Relaxed structures from a DFT study of the aqueous cleavage of the Si-O bond of Si(CH3)3-OSiH3 (a cluster model of a low-k organosilicate) by water (helped by NH3); 3 further explicit waters

They can include metastable forms and fragments. Learned potentials proposed many of the starting structures.

The reactants' complex (3 C, 23 H, 1 N, 5 O and 2 Si atoms, singlet), relaxed in B3LYP-D4 in a continuum of water:
34
pbc="F F F"
C 0.677 1.604 -0.302
Si 1.781 0.153 0.069
C 2.495 -0.573 -1.489
C 3.115 0.603 1.291
O 0.822 -1.046 0.765
Si 0.659 -1.821 2.21
O -3.095 -0.295 -0.04
N -2.119 0.832 2.292
O -1.112 -1.979 -1.103
O -0.946 -0.268 -3.292
O -2.783 1.405 -2.121
H 1.239 2.383 -0.845
H 0.284 2.053 0.625
H -0.177 1.301 -0.927
H 1.698 -0.883 -2.183
H 3.126 0.17 -2.005
H 3.118 -1.454 -1.264
H 3.746 -0.268 1.536
H 2.685 0.993 2.228
H 3.768 1.385 0.869
H -0.565 -2.651 2.137
H 1.834 -2.69 2.469
H 0.533 -0.842 3.318
H -2.717 0.095 0.804
H -2.43 -0.952 -0.348
H -2.086 0.184 3.083
H -1.179 1.222 2.192
H -2.726 1.605 2.578
H -0.399 -1.706 -0.492
H -0.984 -1.42 -1.905
H -1.588 0.398 -2.94
H -0.087 0.181 -3.282
H -2.963 0.827 -1.329
H -3.625 1.454 -2.598

The products' complex (3 C, 23 H, 1 N, 5 O and 2 Si atoms, singlet), relaxed in B3LYP-D4 in a continuum of water:
34
pbc="F F F"
C 1.592 -2.658 -0.253
Si 0.367 -1.632 0.711
C -1.321 -1.685 -0.091
C 0.248 -2.222 2.481
O -0.729 1.881 0.777
Si -1.685 2.111 2.056
O 0.494 0.056 -3.055
N -1.601 1.445 -1.693
O 0.956 -0.067 0.696
O 2.397 0.939 -1.3
O 1.165 3.398 -0.405
H 2.603 -2.582 0.181
H 1.3 -3.721 -0.249
H 1.644 -2.322 -1.302
H -2.021 -0.992 0.404
H -1.264 -1.416 -1.157
H -1.745 -2.701 -0.02
H -0.451 -1.593 3.057
H -0.115 -3.262 2.526
H 1.231 -2.183 2.979
H -3.136 2.062 1.696
H -1.477 1.071 3.111
H -1.461 3.434 2.717
H 1.264 0.33 -2.499
H 0.401 -0.895 -2.893
H -2.465 0.895 -1.697
H -1.286 1.624 -0.679
H -0.86 0.921 -2.21
H -1.778 2.336 -2.166
H 0.282 0.691 0.775
H 3.321 0.648 -1.293
H 1.961 0.501 -0.517
H 0.45 2.908 0.081
H 1.719 2.681 -0.77

An intermediate (3 C, 23 H, 1 N, 5 O and 2 Si atoms, singlet), relaxed in B3LYP-D4 in a continuum of water:
34
pbc="F F F"
C -1.45 -1.19 0.546
Si -0.135 -0.465 -0.61
C 1.046 0.953 -0.168
C -0.017 -1.25 -2.326
O -1.387 0.853 -1.197
Si -1.587 1.697 -2.565
O 3.469 -1.648 -1.209
N 1.44 -0.779 2.683
O -2.152 2.036 1.086
O 1.167 -1.668 0.152
O -0.467 1.294 3.14
H -2.474 -0.935 0.236
H -1.365 -2.288 0.588
H -1.313 -0.82 1.575
H 0.601 1.592 0.61
H 1.189 1.594 -1.053
H 2.038 0.628 0.178
H -1.011 -1.326 -2.797
H 0.428 -2.256 -2.304
H 0.61 -0.628 -2.989
H -2.326 2.96 -2.278
H -2.375 0.952 -3.59
H -0.296 2.077 -3.211
H 3.25 -1.264 -2.071
H 2.602 -1.65 -0.709
H 1.308 -1.522 3.377
H 0.722 -0.034 2.834
H 2.374 -0.376 2.81
H -2.086 2.992 0.945
H -1.88 1.626 0.216
H 1.354 -1.184 1.692
H 0.854 -2.584 0.149
H -1.066 1.546 2.391
H -1.063 1.069 3.87
